Relaxed structures: P63/mmc Zr(10-10) on C2/m Ni3Sn4(100)

5 cells of Zr(10-10) on 4 of Ni3Sn4(100), with [0001] along [001]; the film is strained by +1.2% and −0.1% in the plane and −0.2% along its normal. The learned potential PET-MAD placed the film on the substrate, for up to three pairs of terminations. DFT then relaxed up to 6 Å on each side of the interface, with the rest of the substrate held and the rest of the film rigid, and the same atoms of each slab alone.

The strained slab of P63/mmc Zr(10-10) alone (Zr50), relaxed in r2SCAN+rVV10:
50
Lattice="0 5.2005 0 -16.1625 0 0 0 0 25.6" pbc="T T F"
Zr -15.718 3.222 6.892
Zr -12.468 3.224 6.91
Zr -9.244 3.216 6.881
Zr -6.017 3.23 6.909
Zr -2.77 3.216 6.892
Zr -14.097 0.645 7.776
Zr -10.851 0.65 7.772
Zr -7.636 0.649 7.772
Zr -4.39 0.644 7.777
Zr -1.163 0.648 7.771
Zr -14.092 3.264 9.564
Zr -10.853 3.268 9.566
Zr -7.629 3.267 9.565
Zr -4.389 3.262 9.566
Zr -1.16 3.267 9.566
Zr -15.705 0.675 10.507
Zr -12.474 0.675 10.501
Zr -9.241 0.678 10.511
Zr -6.008 0.672 10.502
Zr -2.776 0.674 10.508
Zr -15.703 3.275 12.354
Zr -12.471 3.275 12.354
Zr -9.238 3.275 12.354
Zr -6.006 3.275 12.354
Zr -2.773 3.275 12.354
Zr -14.087 0.675 13.286
Zr -10.854 0.675 13.286
Zr -7.622 0.675 13.286
Zr -4.389 0.675 13.286
Zr -1.157 0.675 13.286
Zr -14.09 3.283 15.154
Zr -10.858 3.283 15.154
Zr -7.625 3.283 15.154
Zr -4.393 3.283 15.154
Zr -1.16 3.283 15.154
Zr -15.707 0.681 16.029
Zr -12.474 0.681 16.029
Zr -9.242 0.681 16.029
Zr -6.009 0.681 16.029
Zr -2.777 0.681 16.029
Zr -15.714 3.277 17.84
Zr -12.481 3.277 17.84
Zr -9.249 3.277 17.84
Zr -6.016 3.277 17.84
Zr -2.784 3.277 17.84
Zr -14.103 0.674 18.669
Zr -10.871 0.674 18.669
Zr -7.638 0.674 18.669
Zr -4.406 0.674 18.669
Zr -1.173 0.674 18.669

The interface (Ni24Sn32Zr50), relaxed in r2SCAN+rVV10:
106
Lattice="0 5.2005 0 -16.1625 0 0 0 0 38.4" pbc="T T F"
Sn -12.124 3.753 7.324
Sn -8.084 3.753 7.324
Sn -4.043 3.753 7.324
Sn -0.003 3.753 7.324
Ni -12.122 1.063 8.108
Ni -8.081 1.063 8.108
Ni -4.041 1.063 8.108
Ni 0 1.063 8.108
Ni -14.144 4.776 8.78
Ni -10.104 4.776 8.78
Ni -6.063 4.776 8.78
Ni -2.022 4.776 8.78
Sn -14.144 2.205 9.076
Sn -10.104 2.205 9.076
Sn -6.063 2.205 9.076
Sn -2.022 2.205 9.076
Sn -12.122 4.99 10.394
Sn -8.082 4.99 10.394
Sn -4.041 4.99 10.394
Sn -0.001 4.99 10.394
Ni -14.142 3.611 11.228
Ni -10.101 3.611 11.228
Ni -6.061 3.611 11.228
Ni -2.02 3.611 11.228
Sn -12.122 2.22 12.035
Sn -8.081 2.22 12.035
Sn -4.041 2.22 12.035
Sn 0 2.22 12.035
Sn -10.119 5.163 13.181
Sn -6.047 5.164 13.182
Sn -14.183 5.113 13.254
Sn -1.981 5.113 13.255
Ni -10.106 2.568 13.696
Ni -6.059 2.568 13.696
Ni -14.176 2.499 13.781
Ni -1.988 2.5 13.781
Ni -8.083 1.104 14.447
Ni -12.129 1.071 14.516
Ni -4.036 1.073 14.517
Ni -0.002 1.009 14.706
Sn -12.131 3.675 15.032
Sn -8.084 3.749 15.004
Sn -4.034 3.675 15.031
Sn 0 3.619 15.189
Sn -10.062 1.423 16.081
Sn -6.107 1.426 16.083
Sn -14.117 1.254 16.248
Sn -2.049 1.26 16.248
Ni -4.23 0.042 17.05
Ni -11.938 0.039 17.056
Ni -8.084 0.135 17.057
Ni -16.158 4.868 17.488
Sn -9.946 3.805 17.709
Sn -6.219 3.808 17.712
Sn -13.808 3.795 17.833
Sn -2.356 3.811 17.836
Zr -0.013 2.049 18.74
Zr -9.825 1.252 19.137
Zr -6.366 1.256 19.139
Zr -12.982 1.296 19.168
Zr -3.214 1.311 19.16
Zr -8.09 4.074 20.106
Zr -11.537 3.957 20.157
Zr -4.643 3.97 20.165
Zr -14.758 4.482 20.432
Zr -1.427 4.503 20.439
Zr -8.099 1.534 21.924
Zr -4.83 1.505 21.95
Zr -14.63 1.814 21.927
Zr -1.573 1.828 21.927
Zr -11.366 1.497 21.95
Zr -9.72 4.164 22.866
Zr -6.476 4.168 22.866
Zr -12.949 4.265 22.961
Zr -3.249 4.269 22.967
Zr -0.016 4.345 23.106
Zr -12.944 1.642 24.783
Zr -9.712 1.642 24.783
Zr -6.479 1.642 24.783
Zr -3.247 1.642 24.783
Zr -0.015 1.642 24.783
Zr -14.561 4.242 25.715
Zr -11.328 4.242 25.715
Zr -8.096 4.242 25.715
Zr -4.863 4.242 25.715
Zr -1.631 4.242 25.715
Zr -14.564 1.65 27.583
Zr -11.332 1.65 27.583
Zr -8.099 1.65 27.583
Zr -4.867 1.65 27.583
Zr -1.634 1.65 27.583
Zr -12.948 4.248 28.457
Zr -9.715 4.248 28.457
Zr -6.483 4.248 28.457
Zr -3.25 4.248 28.457
Zr -0.018 4.248 28.457
Zr -12.955 1.644 30.269
Zr -9.722 1.644 30.269
Zr -6.49 1.644 30.269
Zr -3.257 1.644 30.269
Zr -0.025 1.644 30.269
Zr -14.577 4.241 31.098
Zr -11.345 4.241 31.098
Zr -8.112 4.241 31.098
Zr -4.88 4.241 31.098
Zr -1.647 4.241 31.098

The interface (Ni24Sn32Zr50), relaxed in r2SCAN+rVV10:
106
Lattice="0 5.2005 0 -16.1625 0 0 0 0 38.4" pbc="T T F"
Sn -14.144 3.26 7.168
Sn -10.103 3.26 7.168
Sn -6.062 3.26 7.168
Sn -2.022 3.26 7.168
Ni -12.124 2.052 8.085
Ni -8.083 2.052 8.085
Ni -4.043 2.052 8.085
Ni -0.002 2.052 8.085
Sn -14.142 0.588 8.75
Sn -10.102 0.588 8.75
Sn -6.061 0.588 8.75
Sn -2.021 0.588 8.75
Sn -12.123 3.597 9.965
Sn -8.082 3.597 9.965
Sn -4.042 3.597 9.965
Sn -0.001 3.597 9.965
Ni -12.124 0.982 10.51
Ni -8.083 0.982 10.51
Ni -4.043 0.982 10.51
Ni -0.002 0.982 10.51
Ni -14.143 4.711 11.279
Ni -10.102 4.711 11.279
Ni -6.062 4.711 11.279
Ni -2.021 4.711 11.279
Sn -14.145 2.104 11.794
Sn -10.105 2.104 11.794
Sn -6.064 2.104 11.794
Sn -2.023 2.104 11.794
Sn -12.134 5.009 12.933
Sn -8.068 5.016 12.943
Sn -4.035 5.036 12.975
Sn -0.024 5.025 12.967
Ni -14.169 3.623 13.788
Ni -10.102 3.625 13.761
Ni -6.045 3.629 13.815
Ni -2.04 3.638 13.86
Sn -12.14 2.261 14.573
Sn -8.064 2.263 14.577
Sn -0.049 2.257 14.634
Sn -4.034 2.256 14.658
Sn -14.1 5.072 15.829
Sn -10.144 5.069 15.783
Sn -6.124 5.068 15.895
Sn -2.028 5.07 16.029
Ni -10.11 2.517 16.236
Ni -14.143 2.512 16.301
Ni -6.099 2.494 16.395
Ni -2.038 2.467 16.509
Ni -16.063 1.017 16.934
Ni -8.192 1.033 16.875
Ni -12.095 1.05 16.895
Ni -4.136 1.006 16.979
Sn -12.114 3.64 17.725
Sn -8.135 3.603 17.74
Sn -16.128 3.584 17.773
Sn -4.105 3.588 17.786
Zr -13.705 1.212 18.916
Zr -10.266 1.262 18.868
Zr -6.937 1.058 19.026
Zr -0.638 1.012 19.31
Zr -3.876 1.015 19.446
Zr -2.184 3.609 20.29
Zr -5.652 3.641 20.426
Zr -15.007 3.73 20.509
Zr -11.917 3.662 20.606
Zr -8.848 3.78 20.556
Zr -8.752 1.159 21.841
Zr -11.933 1.069 21.853
Zr -15.094 1.113 22.031
Zr -5.571 1.063 22.079
Zr -2.211 1.051 22.085
Zr -3.872 3.674 23.017
Zr -0.62 3.681 23.08
Zr -13.54 3.685 23.198
Zr -10.334 3.677 23.205
Zr -7.137 3.684 23.162
Zr -13.564 1.081 24.944
Zr -10.332 1.081 24.944
Zr -7.099 1.081 24.944
Zr -3.867 1.081 24.944
Zr -0.634 1.081 24.944
Zr -15.181 3.682 25.876
Zr -11.948 3.682 25.876
Zr -8.715 3.682 25.876
Zr -5.483 3.682 25.876
Zr -2.251 3.682 25.876
Zr -15.184 1.09 27.744
Zr -11.951 1.09 27.744
Zr -8.719 1.09 27.744
Zr -5.486 1.09 27.744
Zr -2.254 1.09 27.744
Zr -13.568 3.688 28.619
Zr -10.335 3.688 28.619
Zr -7.103 3.688 28.619
Zr -3.87 3.688 28.619
Zr -0.638 3.688 28.619
Zr -13.575 1.084 30.43
Zr -10.342 1.084 30.43
Zr -7.11 1.084 30.43
Zr -3.877 1.084 30.43
Zr -0.645 1.084 30.43
Zr -15.197 3.681 31.259
Zr -11.964 3.681 31.259
Zr -8.732 3.681 31.259
Zr -5.499 3.681 31.259
Zr -2.267 3.681 31.259
